Relaxed structures: La2Mn3ZnGe4

In La2Mn3ZnGe4, every Ge atom was replaced by Si or Sn. Each began in the structure of La2Mn3ZnGe4, and the atoms and the lattice relaxed within its symmetry.

La2Mn3ZnSn4 (P-4m2), held on the lattice of La2Mn3ZnGe4, spin-polarized, relaxed in PBEsol (VASP):
{"group": "P-4m2", "cell": {"a": 4.08, "c": 10.812}, "sites": [["La", "2g", 0, 0.5, 0.2467], ["Mn", "1a", 0, 0, 0], ["Mn", "1b", 0.5, 0.5, 0], ["Mn", "1c", 0.5, 0.5, 0.5], ["Sn", "2g", 0, 0.5, 0.6312], ["Sn", "2g", 0, 0.5, 0.8745], ["Zn", "1d", 0, 0, 0.5]]}
